Relaxed point defects in CuVTl2Te4 (Fddd)

Each is one defect in a periodic cell, named by the atoms that it adds and removes. Nearby atoms may have rearranged, and its site needn't be the most stable one. Unless it was free, the lattice is the bulk crystal's, which may come from another functional.

One Cu vacancy (Cu7Te32Tl16V8), relaxed in r2SCAN+rVV10:
63
Lattice="11.7673 0 0 0 14.027 0 0 -21.0405 12.2038" pbc="T T T"
Tl 8.171 -1.714 1.345
Tl 5.067 5.221 1.345
Tl 2.163 -1.7 1.411
Tl 11.076 5.207 1.411
Te 5.101 0.255 1.591
Te 10.92 0.329 1.607
Te 2.318 3.178 1.607
Te 8.137 3.251 1.591
Te 2.124 7.302 1.587
Te 8.01 7.296 1.592
Te 5.228 10.238 1.592
Te 11.114 10.232 1.587
V 0.735 -5.26 3.051
Cu 3.681 -5.26 3.051
V 6.619 -5.26 3.051
Cu 9.557 -5.26 3.051
V 3.732 1.753 3.051
Cu 6.619 1.753 3.051
V 9.507 1.753 3.051
Te 5.228 -6.731 4.51
Te 11.114 -6.725 4.515
Te 2.124 -3.795 4.515
Te 8.01 -3.789 4.51
Te 2.318 0.329 4.495
Te 8.137 0.255 4.511
Te 10.92 3.178 4.495
Te 5.101 3.251 4.511
Tl 11.076 -1.7 4.691
Tl 2.163 5.207 4.691
Tl 5.067 -1.714 4.757
Tl 8.171 5.221 4.757
Tl 3.677 -12.298 7.291
Tl 9.561 -12.249 7.291
Tl 6.619 -5.26 7.465
Tl 0.735 -5.26 7.584
Te 0.822 -10.233 7.688
Te 6.713 -10.24 7.703
Te 3.606 -7.308 7.683
Te 9.497 -7.294 7.692
Te 3.741 -3.226 7.692
Te 9.633 -3.212 7.683
Te 0.649 -0.288 7.688
Te 6.525 -0.281 7.703
Cu 2.199 -15.78 9.153
V 5.129 -15.78 9.153
Cu 8.084 -15.78 9.153
V 11.018 -15.78 9.153
V 2.22 -8.767 9.153
Cu 5.154 -8.767 9.153
V 8.11 -8.767 9.153
Cu 11.039 -8.767 9.153
Te 6.525 -17.253 10.602
Te 0.649 -17.246 10.618
Te 3.741 -14.308 10.613
Te 9.633 -14.322 10.622
Te 3.606 -10.226 10.622
Te 9.497 -10.239 10.613
Te 0.822 -7.301 10.618
Te 6.713 -7.294 10.602
Tl 0.735 -12.274 10.722
Tl 6.619 -12.274 10.84
Tl 9.561 -5.285 11.015
Tl 3.677 -5.236 11.015
